Relaxed structures from a DFT study of these cases:
- tetraisopropoxohafnium adsorbed on a full inhibitor layer of butanethiol (bound by BuSH → C4H9S* + ½ H2; 6.1 per nm²) on bare Cu(111)
- the reaction [C4H9S]* + Hf(OiPr)4 → OiPr* + [C4H9S]Hf(OiPr)3* (Hf(OiPr)4 = tetraisopropoxohafnium) at a full inhibitor layer of butanethiol (bound by BuSH → C4H9S* + ½ H2; 6.1 per nm²) on bare Cu(111)
- the reaction Hf(OiPr)4 → C12H27HfO4* + H* (by C-H scission; Hf(OiPr)4 = tetraisopropoxohafnium) at a full inhibitor layer of butanethiol (bound by BuSH → C4H9S* + ½ H2; 6.1 per nm²) on bare Cu(111)
- the reaction Hf(OiPr)4 → Hf(OiPr)3* + OiPr* (Hf(OiPr)4 = tetraisopropoxohafnium) at a full inhibitor layer of butanethiol (bound by BuSH → C4H9S* + ½ H2; 6.1 per nm²) on bare Cu(111)
- tetraisopropoxohafnium adsorbed on a full inhibitor layer of butanethiol (bound by BuSH → C4H9S* + ½ H2; 6.1 per nm²), less one molecule per cell, on bare Cu(111)
- the reaction Hf(OiPr)4 → C12H27HfO4* + H* (by C-H scission; Hf(OiPr)4 = tetraisopropoxohafnium) at a full inhibitor layer of butanethiol (bound by BuSH → C4H9S* + ½ H2; 6.1 per nm²), less one molecule per cell, on bare Cu(111)
- the reaction [C4H9S]* + Hf(OiPr)4 → OiPr* + [C4H9S]Hf(OiPr)3 (Hf(OiPr)4 = tetraisopropoxohafnium) at a full inhibitor layer of butanethiol (bound by BuSH → C4H9S* + ½ H2; 6.1 per nm²), less one molecule per cell, on bare Cu(111)

They can include metastable forms and reference structures, such as a clean host or a free molecule. Learned potentials proposed many of the starting structures, and made any amorphous part.

A slab (C35Cu108H79OS8), relaxed in r2SCAN+rVV10 with the first 54 atoms held:
231
Lattice="13.0813 0 0 -6.5407 11.3288 0 0 0 35" pbc="T T F"
Cu 2.907 0 6
Cu 7.267 0 6
Cu 11.628 0 6
Cu 0.727 1.259 6
Cu 5.087 1.259 6
Cu 9.448 1.259 6
Cu -1.454 2.518 6
Cu 2.907 2.518 6
Cu 7.267 2.518 6
Cu 0.727 3.776 6
Cu 5.087 3.776 6
Cu 9.448 3.776 6
Cu -1.454 5.035 6
Cu 2.907 5.035 6
Cu 7.267 5.035 6
Cu -3.634 6.294 6
Cu 0.727 6.294 6
Cu 5.087 6.294 6
Cu -1.454 7.553 6
Cu 2.907 7.553 6
Cu 7.267 7.553 6
Cu -3.634 8.811 6
Cu 0.727 8.811 6
Cu 5.087 8.811 6
Cu -5.814 10.07 6
Cu -1.453 10.07 6
Cu 2.907 10.07 6
Cu 1.454 0 8.055
Cu 5.814 0 8.055
Cu 10.174 0 8.055
Cu -0.727 1.259 8.055
Cu 3.634 1.259 8.055
Cu 7.994 1.259 8.055
Cu 1.454 2.518 8.055
Cu 5.814 2.518 8.055
Cu 10.174 2.518 8.055
Cu -0.727 3.776 8.055
Cu 3.634 3.776 8.055
Cu 7.994 3.776 8.055
Cu -2.907 5.035 8.055
Cu 1.454 5.035 8.055
Cu 5.814 5.035 8.055
Cu -0.727 6.294 8.055
Cu 3.634 6.294 8.055
Cu 7.994 6.294 8.055
Cu -2.907 7.553 8.055
Cu 1.454 7.553 8.055
Cu 5.814 7.553 8.055
Cu -5.087 8.811 8.055
Cu -0.727 8.811 8.055
Cu 3.634 8.811 8.055
Cu -2.907 10.07 8.055
Cu 1.454 10.07 8.055
Cu 5.814 10.07 8.055
Cu 2.169 1.243 10.131
Cu 10.904 1.24 10.145
Cu 6.532 1.26 10.141
Cu 0.001 2.509 10.122
Cu 4.36 2.525 10.1
Cu 8.717 2.514 10.074
Cu 2.16 3.746 10.102
Cu 10.902 3.744 10.095
Cu 6.539 3.77 10.107
Cu -0.021 5.019 10.108
Cu 4.359 5.028 10.107
Cu 8.679 5.052 10.119
Cu -2.212 6.309 10.122
Cu 2.156 6.295 10.099
Cu 6.536 6.311 10.103
Cu -0.002 7.517 10.114
Cu 4.359 7.528 10.086
Cu 8.688 7.548 10.07
Cu -2.163 8.808 10.095
Cu 2.166 8.806 10.129
Cu 6.525 8.778 10.126
Cu -4.362 10.063 10.094
Cu 0.015 10.077 10.089
Cu 4.368 10.062 10.091
Cu -2.178 11.318 10.092
Cu 2.193 11.317 10.098
Cu 6.559 11.277 10.116
Cu 0.728 1.211 12.15
Cu 5.094 1.266 12.145
Cu 9.458 1.305 12.149
Cu 7.291 2.592 12.149
Cu 9.431 3.848 12.095
Cu -1.529 5.042 12.103
Cu 2.907 5.013 12.076
Cu 5.1 6.324 12.125
Cu 2.899 7.464 12.136
Cu -3.552 8.787 12.052
Cu 0.725 8.778 12.144
Cu 5.079 8.779 12.114
Cu -1.422 10.12 12.118
Cu 2.915 10.135 12.134
Cu -3.641 11.243 12.141
Cu 5.136 11.229 12.142
Cu 0.743 11.278 12.144
Cu -1.488 2.603 12.187
Cu 2.896 2.564 12.151
Cu 0.722 3.749 12.201
Cu 5.089 3.741 12.172
Cu 7.244 5.074 12.152
Cu 0.737 6.26 12.203
Cu 9.355 6.346 12.181
Cu -1.455 7.455 12.175
Cu 7.305 9.917 12.194
S 8.051 8.126 13.579
S 3.556 1.222 13.888
S 12.262 1.225 13.886
S 7.916 1.255 13.907
S -0.866 8.808 13.903
S 3.552 8.796 13.859
S 5.714 5.044 13.954
S 0.625 5.003 14.094
H 2.731 4.108 14.921
H 7.596 3.955 15.014
H 7.761 5.723 15.042
H 2.72 5.877 14.961
H -3.59 9.507 14.954
H 0.916 7.791 15.147
C -4.103 8.556 15.121
H 5.35 0.329 15.219
H 0.981 0.392 15.248
H 9.724 0.366 15.227
H 0.948 2.162 15.214
C 7.072 4.893 15.214
C 2.126 4.984 15.177
H -3.334 7.785 15.217
H 5.358 7.915 15.178
H 1.005 9.56 15.203
H 5.353 9.693 15.169
C 4.695 1.195 15.347
C 0.332 1.267 15.334
H 5.304 2.1 15.278
H 9.677 2.132 15.301
C 0.333 8.703 15.3
C 4.729 8.803 15.281
C 9.065 1.228 15.359
H 7.416 9.458 16.294
H 7.48 7.711 16.416
C 8.106 8.609 16.36
H 3.26 0.238 16.62
H 7.657 0.247 16.646
H 11.925 0.438 16.638
C 3.894 1.132 16.632
C 8.27 1.156 16.648
C -0.45 1.277 16.632
C 1.676 4.948 16.628
C 6.469 4.928 16.606
H 3.271 7.934 16.579
C -0.375 8.696 16.646
C 3.936 8.805 16.571
H 3.284 9.687 16.587
H 3.209 1.986 16.676
H 7.562 1.992 16.688
H -1.056 2.19 16.684
H 5.785 4.079 16.724
H 5.848 5.827 16.706
H -1.021 7.814 16.722
H -1.029 9.572 16.729
H 1.06 4.056 16.795
H 1.014 5.802 16.819
H 3.481 4.098 17.44
H 3.461 5.844 17.44
H 8.146 4.022 17.616
C 2.834 4.963 17.621
H 8.174 5.773 17.616
C -4.142 8.723 17.636
H 1.339 9.542 17.627
H -3.497 9.609 17.569
C 7.509 4.908 17.721
H 1.277 7.801 17.693
H -3.46 7.865 17.694
H 1.073 0.278 17.775
H 5.477 0.276 17.811
H 9.87 0.344 17.839
H 1.164 2.02 17.848
H 5.487 7.93 17.77
C 0.657 8.699 17.767
C 4.819 8.796 17.809
H 5.472 9.675 17.789
C 4.777 1.118 17.877
C 0.459 1.182 17.854
C 9.162 1.18 17.885
H 5.402 2.019 17.886
H 9.775 2.088 17.87
C -4.985 8.795 18.901
H 7.403 9.639 18.863
H 7.5 7.886 19.022
C 6.855 4.92 19.098
C 2.356 4.955 19.067
C 4.032 8.772 19.112
H 3.364 0.125 19.207
H 7.77 0.202 19.233
H 12.074 0.327 19.207
C 3.978 1.03 19.17
C 8.371 1.115 19.183
C -0.311 1.169 19.167
H 6.213 4.044 19.233
H 6.225 5.805 19.221
H 3.408 7.876 19.176
C 0.102 8.777 19.184
H 3.376 9.644 19.194
H 3.305 1.887 19.272
H 7.683 1.96 19.268
H -0.897 2.085 19.287
H 1.751 4.069 19.276
H 1.732 5.829 19.28
H -0.394 9.788 19.293
H -0.595 7.916 19.36
H 3.191 4.963 19.77
H -4.365 8.921 19.791
H 7.595 4.924 19.9
H 0.896 8.728 19.93
H 4.628 1.014 20.048
H 0.363 1.083 20.022
H 4.699 8.777 19.977
H 9.028 1.128 20.055
Cu -1.627 9.088 20.308
O -2.946 9.426 21.444
H -2.873 6.713 21.527
H 8.534 7.29 21.574
C -3.626 7.207 22.154
C -3.123 8.589 22.559
H -1.074 7.974 22.812
H 9.264 6.574 23.024
H -3.899 9.064 23.182
C -1.853 8.483 23.394
H -1.489 9.478 23.653
H -2.013 7.916 24.315

A molecule (C13H30HfO3S), relaxed in r2SCAN+rVV10:
48
C13H30HfO3S
C 1.427 -3.903 0.852
C 1.43 -3.201 -0.499
C 0.048 -2.698 -0.885
C -0.024 -2.023 -2.248
S 1.005 -0.504 -2.43
H 0.77 -4.775 0.844
H 2.426 -4.24 1.134
H 1.07 -3.231 1.636
H 1.792 -3.885 -1.275
H 2.124 -2.357 -0.487
H -0.657 -3.541 -0.891
H -0.316 -2.013 -0.107
H -1.055 -1.76 -2.489
H 0.333 -2.708 -3.02
Hf 0.163 0.85 -0.565
C 1.02 -0.217 3.392
C 1.822 0.361 2.238
C 3.089 -0.432 1.965
O 1.021 0.383 1.078
H 0.114 0.367 3.559
H 1.609 -0.216 4.311
H 0.731 -1.246 3.167
H 2.096 1.398 2.478
H 3.625 -0.015 1.111
H 2.839 -1.471 1.741
H 3.749 -0.413 2.834
C -3.546 -0.996 -0.574
C -2.948 0.184 0.172
C -2.741 -0.113 1.648
O -1.717 0.534 -0.423
H -2.899 -1.871 -0.471
H -3.649 -0.764 -1.634
H -4.53 -1.246 -0.175
H -3.619 1.047 0.07
H -2.056 -0.956 1.768
H -2.312 0.751 2.157
H -3.688 -0.364 2.131
C -1.101 4.26 -1.668
C 0.381 3.977 -1.487
C 1.165 4.158 -2.775
O 0.561 2.657 -1.024
H -1.639 4.102 -0.732
H -1.518 3.589 -2.423
H -1.263 5.29 -1.992
H 0.786 4.652 -0.721
H 2.22 3.934 -2.613
H 1.078 5.184 -3.138
H 0.783 3.481 -3.541

A slab (C44Cu108H100HfO4S8), relaxed in r2SCAN+rVV10 with the first 54 atoms held:
265
Lattice="13.0813 0 0 -6.5407 11.3288 0 0 0 32.5" pbc="T T F"
Cu 2.907 0 6
Cu 7.267 0 6
Cu 11.628 0 6
Cu 0.727 1.259 6
Cu 5.087 1.259 6
Cu 9.448 1.259 6
Cu -1.454 2.518 6
Cu 2.907 2.518 6
Cu 7.267 2.518 6
Cu 0.727 3.776 6
Cu 5.087 3.776 6
Cu 9.448 3.776 6
Cu -1.454 5.035 6
Cu 2.907 5.035 6
Cu 7.267 5.035 6
Cu -3.634 6.294 6
Cu 0.727 6.294 6
Cu 5.087 6.294 6
Cu -1.454 7.553 6
Cu 2.907 7.553 6
Cu 7.267 7.553 6
Cu -3.634 8.811 6
Cu 0.727 8.811 6
Cu 5.087 8.811 6
Cu -5.814 10.07 6
Cu -1.453 10.07 6
Cu 2.907 10.07 6
Cu 1.454 0 8.056
Cu 5.814 0 8.056
Cu 10.174 0 8.056
Cu -0.727 1.259 8.056
Cu 3.634 1.259 8.056
Cu 7.994 1.259 8.056
Cu 1.454 2.518 8.056
Cu 5.814 2.518 8.056
Cu 10.174 2.518 8.056
Cu -0.727 3.776 8.056
Cu 3.634 3.776 8.056
Cu 7.994 3.776 8.056
Cu -2.907 5.035 8.056
Cu 1.454 5.035 8.056
Cu 5.814 5.035 8.056
Cu -0.727 6.294 8.056
Cu 3.634 6.294 8.056
Cu 7.994 6.294 8.056
Cu -2.907 7.553 8.056
Cu 1.454 7.553 8.056
Cu 5.814 7.553 8.056
Cu -5.087 8.811 8.056
Cu -0.727 8.811 8.056
Cu 3.634 8.811 8.056
Cu -2.907 10.07 8.056
Cu 1.454 10.07 8.056
Cu 5.814 10.07 8.056
Cu 2.172 1.246 10.139
Cu 6.529 1.244 10.131
Cu 10.886 1.243 10.141
Cu -0.009 2.501 10.074
Cu 4.359 2.524 10.116
Cu 8.717 2.521 10.105
Cu 2.185 3.747 10.092
Cu 6.521 3.744 10.107
Cu 10.892 3.744 10.097
Cu -0.032 5.023 10.079
Cu 4.356 5.024 10.104
Cu 8.72 5.023 10.101
Cu -2.19 6.303 10.093
Cu 2.185 6.299 10.091
Cu 6.519 6.302 10.105
Cu -0.008 7.543 10.076
Cu 4.359 7.522 10.118
Cu 8.717 7.525 10.104
Cu -2.194 8.803 10.136
Cu 2.172 8.801 10.138
Cu 6.528 8.804 10.133
Cu -4.36 10.063 10.093
Cu 0.003 10.062 10.098
Cu 4.364 10.065 10.095
Cu -2.177 11.314 10.092
Cu 2.182 11.315 10.094
Cu 6.544 11.312 10.101
Cu 5.089 1.279 12.144
Cu -1.432 2.563 12.15
Cu 0.724 3.799 12.086
Cu -1.444 5.025 12.1
Cu 2.861 5.024 12.099
Cu 7.279 5.025 12.059
Cu 0.725 6.248 12.085
Cu -3.626 8.786 12.148
Cu 5.085 8.773 12.146
Cu -5.808 10.113 12.139
Cu -1.441 10.113 12.142
Cu 2.913 10.119 12.134
Cu -3.627 11.26 12.135
Cu 0.733 11.26 12.134
Cu 0.732 1.285 12.154
Cu 9.453 1.27 12.154
Cu 2.878 2.597 12.187
Cu 7.265 2.581 12.157
Cu 5.085 3.782 12.216
Cu 9.471 3.755 12.183
Cu -3.611 6.3 12.175
Cu 5.086 6.268 12.215
Cu 2.875 7.449 12.184
Cu -1.432 7.486 12.153
Cu 7.262 7.468 12.154
Cu 0.727 8.766 12.154
Cu 5.098 11.264 12.153
S 3.558 1.219 13.885
S 12.297 1.239 13.919
S 7.91 1.25 13.896
S -0.805 8.793 13.922
S 3.538 8.813 13.884
S 7.924 8.769 13.893
S 9.986 5.039 14.027
S 4.985 5.03 14.134
H 7.191 4.169 14.629
H -0.929 4.153 14.657
H -0.94 5.929 14.697
H 7.157 5.937 14.7
C -1.501 5.031 14.973
C 6.619 5.029 14.992
H 5.425 0.439 15.188
H 9.794 0.57 15.234
H 5.405 9.545 15.213
H 1.029 0.382 15.257
C 4.685 1.226 15.35
H 0.948 2.147 15.327
H 5.194 2.194 15.325
H 9.524 2.321 15.309
H -3.55 7.633 15.264
H 0.888 7.733 15.277
H 5.185 7.783 15.282
C 4.67 8.747 15.343
H -3.294 9.388 15.283
H 1.053 9.493 15.285
C 0.353 1.231 15.384
C 9.034 1.344 15.363
C -4.048 8.602 15.364
C 0.337 8.673 15.377
C -1.772 4.988 16.463
C 6.477 4.957 16.5
H 3.389 0.057 16.603
H 7.75 0.179 16.627
C 3.9 1.028 16.631
C 8.238 1.162 16.642
H 7.439 7.945 16.645
C -4.857 8.71 16.642
C 3.88 8.894 16.629
H 3.324 9.839 16.609
H 12.046 0.215 16.66
C -0.454 1.145 16.664
H 3.114 1.786 16.7
H 7.429 1.901 16.68
H 11.892 1.958 16.69
H 8.409 4.072 16.737
H 10.662 4.135 16.695
H -1.203 7.943 16.687
H 3.13 8.097 16.689
C -0.458 8.746 16.667
H -5.375 9.677 16.663
H -1.023 9.686 16.685
H 5.902 4.066 16.777
H -2.323 5.884 16.77
H 0.035 3.956 16.937
H 5.902 5.818 16.868
H 8.413 5.807 16.864
H 0.19 5.696 17.007
C 7.851 4.915 17.158
H 3.359 5.343 17.163
C -0.482 4.866 17.258
H 2.131 4.123 17.519
H 5.589 0.358 17.792
H 9.952 0.598 17.819
H 3.84 3.77 17.811
H 1.216 9.416 17.843
H 5.546 9.624 17.784
H 1.171 0.415 17.883
C 4.789 1.103 17.868
C 0.414 1.208 17.918
C 9.102 1.284 17.894
H 0.973 2.15 17.928
H 5.296 2.076 17.889
H 9.533 2.292 17.94
C 3.075 4.548 17.857
H -3.503 7.59 17.892
H 0.941 7.691 17.92
H 5.314 7.899 17.879
C -3.998 8.569 17.895
C 0.426 8.66 17.908
C 4.773 8.852 17.864
H -3.193 9.312 17.867
C 7.803 4.8 18.673
C -0.729 4.821 18.759
H 7.264 3.898 18.977
H -1.475 4.059 19.002
H 8.807 4.748 19.103
H 7.289 5.653 19.122
H -1.113 5.778 19.123
H 4.705 6.338 19.145
C 4.01 0.907 19.16
C 8.32 0.999 19.169
C -0.398 1.092 19.202
H 3.211 1.647 19.249
H 11.868 1.819 19.213
H 7.494 7.971 19.247
C -4.808 8.734 19.173
C -0.356 8.847 19.201
C 3.998 9.036 19.162
H -5.304 9.708 19.197
H -0.826 9.834 19.235
H 3.515 10.016 19.192
H -2.994 11.245 19.196
H 1.398 11.303 19.177
H 12.237 0.099 19.305
H 7.458 1.664 19.258
H 0.18 4.581 19.313
C 2.952 5.072 19.276
H 2.219 5.894 19.289
H -1.152 8.103 19.292
H 3.215 8.28 19.266
C 4.282 5.579 19.804
H 4.989 4.747 19.867
H 4.657 1.003 20.035
H 4.652 8.96 20.034
H 8.938 1.133 20.06
H 0.225 1.28 20.078
O 2.465 4.05 20.126
H -4.177 8.657 20.062
H 0.289 8.753 20.078
H 4.17 6.013 20.802
H -4.84 11.043 20.967
H 6.48 2.961 21.093
H 0.477 6.115 21.191
H -0.84 3.949 21.596
O 1.972 1.505 21.877
Hf 2.576 3.328 21.923
C 1.799 0.114 21.985
H 6.077 1.527 22.056
C 6.499 2.533 22.099
H 6.301 5.275 22.138
H -2.623 11.038 22.058
C 0.302 6.385 22.236
H 12.747 0.289 22.263
H -0.613 6.979 22.289
H 7.54 2.459 22.419
O 4.358 3.47 22.615
C -0.974 4.248 22.64
H 1.136 7.001 22.578
C -3.52 10.819 22.638
H -1.925 4.781 22.725
H -3.629 9.734 22.71
H 6.882 10.07 22.799
C -6.021 11.146 22.75
C 5.697 3.412 23.044
O 1.392 4.397 23.014
C 6.271 4.818 23.13
C 0.188 5.127 23.083
H -1.023 3.347 23.253
H 7.287 4.792 23.529
H -3.389 11.22 23.646
H 0.594 0.204 23.77
H 5.658 5.441 23.782
H 5.707 2.963 24.046
H 0.035 5.416 24.132

A slab (C44Cu108H100HfO4S8), relaxed in r2SCAN+rVV10 with the first 54 atoms held:
265
Lattice="13.0813 0 0 -6.5407 11.3288 0 0 0 32.5" pbc="T T F"
Cu 2.907 0 6
Cu 7.267 0 6
Cu 11.628 0 6
Cu 0.727 1.259 6
Cu 5.087 1.259 6
Cu 9.448 1.259 6
Cu -1.454 2.518 6
Cu 2.907 2.518 6
Cu 7.267 2.518 6
Cu 0.727 3.776 6
Cu 5.087 3.776 6
Cu 9.448 3.776 6
Cu -1.454 5.035 6
Cu 2.907 5.035 6
Cu 7.267 5.035 6
Cu -3.634 6.294 6
Cu 0.727 6.294 6
Cu 5.087 6.294 6
Cu -1.454 7.553 6
Cu 2.907 7.553 6
Cu 7.267 7.553 6
Cu -3.634 8.811 6
Cu 0.727 8.811 6
Cu 5.087 8.811 6
Cu -5.814 10.07 6
Cu -1.453 10.07 6
Cu 2.907 10.07 6
Cu 1.454 0 8.056
Cu 5.814 0 8.056
Cu 10.174 0 8.056
Cu -0.727 1.259 8.056
Cu 3.634 1.259 8.056
Cu 7.994 1.259 8.056
Cu 1.454 2.518 8.056
Cu 5.814 2.518 8.056
Cu 10.174 2.518 8.056
Cu -0.727 3.776 8.056
Cu 3.634 3.776 8.056
Cu 7.994 3.776 8.056
Cu -2.907 5.035 8.056
Cu 1.454 5.035 8.056
Cu 5.814 5.035 8.056
Cu -0.727 6.294 8.056
Cu 3.634 6.294 8.056
Cu 7.994 6.294 8.056
Cu -2.907 7.553 8.056
Cu 1.454 7.553 8.056
Cu 5.814 7.553 8.056
Cu -5.087 8.811 8.056
Cu -0.727 8.811 8.056
Cu 3.634 8.811 8.056
Cu -2.907 10.07 8.056
Cu 1.454 10.07 8.056
Cu 5.814 10.07 8.056
Cu 2.179 1.25 10.129
Cu 6.524 1.24 10.136
Cu 10.887 1.241 10.12
Cu -0.003 2.504 10.075
Cu 4.361 2.521 10.105
Cu 8.716 2.515 10.096
Cu 6.53 3.742 10.098
Cu 2.188 3.752 10.099
Cu 10.888 3.76 10.084
Cu -0.034 5.024 10.095
Cu 4.356 5.028 10.104
Cu 8.716 5.024 10.107
Cu -2.186 6.295 10.1
Cu 2.188 6.309 10.106
Cu 6.52 6.298 10.105
Cu -0.01 7.54 10.081
Cu 4.361 7.532 10.138
Cu 8.719 7.528 10.095
Cu -2.198 8.796 10.141
Cu 2.167 8.796 10.128
Cu 6.533 8.807 10.135
Cu -4.361 10.068 10.098
Cu 0.002 10.058 10.102
Cu 4.37 10.069 10.118
Cu -2.175 11.307 10.089
Cu 2.175 11.313 10.081
Cu 6.544 11.315 10.115
Cu 9.449 1.244 12.129
Cu 0.775 1.295 12.143
Cu 5.07 1.265 12.146
Cu -1.458 2.55 12.091
Cu 0.724 3.798 12.099
Cu 2.868 5.047 12.108
Cu 7.279 5.007 12.077
Cu 0.729 6.248 12.102
Cu 7.276 7.449 12.145
Cu -1.448 10.1 12.143
Cu 2.879 10.094 12.098
Cu -3.606 11.267 12.134
Cu 0.72 11.26 12.147
Cu 7.267 2.549 12.16
Cu 2.905 2.61 12.183
Cu 9.455 3.723 12.16
Cu 5.109 3.757 12.171
Cu -1.446 5.01 12.154
Cu -3.618 6.305 12.157
Cu 5.093 6.276 12.216
Cu -1.438 7.472 12.16
Cu 2.873 7.501 12.227
Cu -3.646 8.789 12.154
Cu 0.713 8.761 12.158
Cu 5.127 8.792 12.168
Cu -5.795 10.127 12.151
Cu 5.083 11.298 12.193
S -0.618 1.215 13.908
S 3.438 1.224 13.923
S 7.965 1.208 13.907
S -0.838 8.79 13.926
S 3.694 8.807 13.919
S 7.816 8.754 13.904
S 10.049 5.006 13.965
S 5.007 4.953 14.07
H 7.089 4.023 14.903
H 7.11 5.793 14.956
H 9.867 0.344 15.125
H 5.363 0.356 15.092
H 5.298 2.128 15.142
H -1.083 4.059 15.057
H -1.035 5.839 15.059
H 1.178 0.244 15.189
H 9.755 2.115 15.227
C 6.5 4.908 15.163
C -1.671 4.965 15.23
H 0.952 7.828 15.238
H -3.394 7.894 15.159
C 4.71 1.215 15.264
C 9.188 1.183 15.3
H 5.375 7.842 15.337
C -4.102 8.707 15.342
H 0.986 9.599 15.274
H -3.551 9.652 15.329
C 0.123 0.424 15.407
C 0.336 8.725 15.359
C 4.31 8.038 15.489
H 6.158 10.791 15.513
H 3.792 7.081 15.582
H 0.519 2.23 16.493
H 7.901 0.111 16.639
C 8.44 1.065 16.613
C 4.032 1.156 16.62
C -0.07 1.313 16.62
C 6.034 4.865 16.609
C -2.323 4.98 16.599
H 7.667 7.547 16.575
C -4.883 8.505 16.627
H 4.603 9.882 16.56
H 3.419 0.248 16.682
H 11.961 1.625 16.678
H 7.671 1.843 16.655
H 3.342 2.002 16.719
H 5.331 4.033 16.731
H 10.076 4.125 16.675
H -2.957 5.871 16.679
H -1.125 7.839 16.652
C -0.46 8.711 16.651
C 4.059 8.938 16.684
H 2.997 9.202 16.73
H 7.428 9.278 16.717
H -1.116 9.589 16.681
H 5.463 5.773 16.833
H 7.732 3.805 17.412
H 7.887 5.541 17.478
C 7.171 4.724 17.615
H 2.13 5.503 17.64
H 5.722 0.326 17.671
H 5.657 2.072 17.69
H -0.712 4.058 17.696
H -0.67 5.81 17.712
H -3.182 7.805 17.748
H 10.097 0.379 17.807
C 5.035 1.174 17.769
C 9.347 1.177 17.833
H 9.904 2.12 17.78
H 2.071 3.749 17.848
C -1.347 4.948 17.769
H 1.387 0.384 17.916
C 0.315 0.614 17.922
H 1.079 7.811 17.86
H 5.546 8.021 17.943
C -3.994 8.53 17.866
C 0.418 8.687 17.898
H -3.509 9.511 17.948
H 1.077 9.562 17.892
C 4.479 8.269 17.992
H 6.339 10.977 17.97
H 3.95 7.314 18.089
H 3.546 4.637 18.265
C 2.454 4.677 18.279
C 4.352 1.139 19.127
C 8.568 1.12 19.141
C 6.662 4.716 19.05
C -2.09 4.951 19.1
H 7.845 7.239 19.085
C 8.312 8.224 19.14
H 3.77 0.221 19.249
H 8.004 0.187 19.226
C -0.033 1.442 19.154
H 11.977 1.663 19.183
H 7.849 1.942 19.2
H 3.661 1.98 19.235
H 0.507 2.392 19.156
H 5.977 3.88 19.225
H 10.357 4.064 19.193
H -2.741 5.827 19.182
H -1.03 7.782 19.24
C -0.398 8.672 19.185
C 4.208 9.13 19.219
H -1.054 9.546 19.239
H 4.758 10.073 19.175
H 6.11 5.635 19.273
H 7.517 8.958 19.305
H 3.145 9.376 19.301
H 0.854 4.893 19.687
C 1.954 4.852 19.703
H 7.48 4.636 19.771
H 2.17 7.008 19.792
H 5.076 1.184 19.946
H 9.229 1.19 20.009
H -1.408 4.96 19.952
H -4.118 8.235 20.016
H 0.235 0.922 20.076
H 4.502 8.618 20.139
H 0.243 8.68 20.069
C 2.482 6.122 20.349
H 3.575 6.096 20.376
O 2.333 3.738 20.478
H -4.317 10.62 20.515
H 6.706 2.67 21.307
H 2.113 6.211 21.374
H -2.092 10.69 21.62
C -4.248 10.811 21.595
H -0.647 3.369 21.743
O 2.285 0.873 21.783
H 5.863 5.039 21.764
H -2.901 9.148 21.945
H 6.698 10.627 21.876
Hf 2.672 2.73 22.086
H 7.59 9.116 22.109
C -2.945 10.226 22.117
H -0.257 5.027 22.232
C -5.463 10.195 22.272
C 6.772 2.495 22.383
H 6.577 1.439 22.575
C -0.691 4.084 22.571
H 7.79 2.725 22.707
O 4.46 2.996 22.73
H -1.741 4.255 22.82
C 5.972 4.845 22.834
C 5.761 3.365 23.112
H 6.97 5.163 23.144
H -2.86 10.407 23.191
H -5.428 10.385 23.348
H -0.415 1.475 23.43
O 1.443 3.399 23.415
H 5.234 5.443 23.371
C 0.084 3.542 23.762
C -0.471 2.209 24.238
H 5.854 3.189 24.193
H 11.567 2.307 24.547
H 0.028 4.267 24.586
H 0.109 1.835 25.082
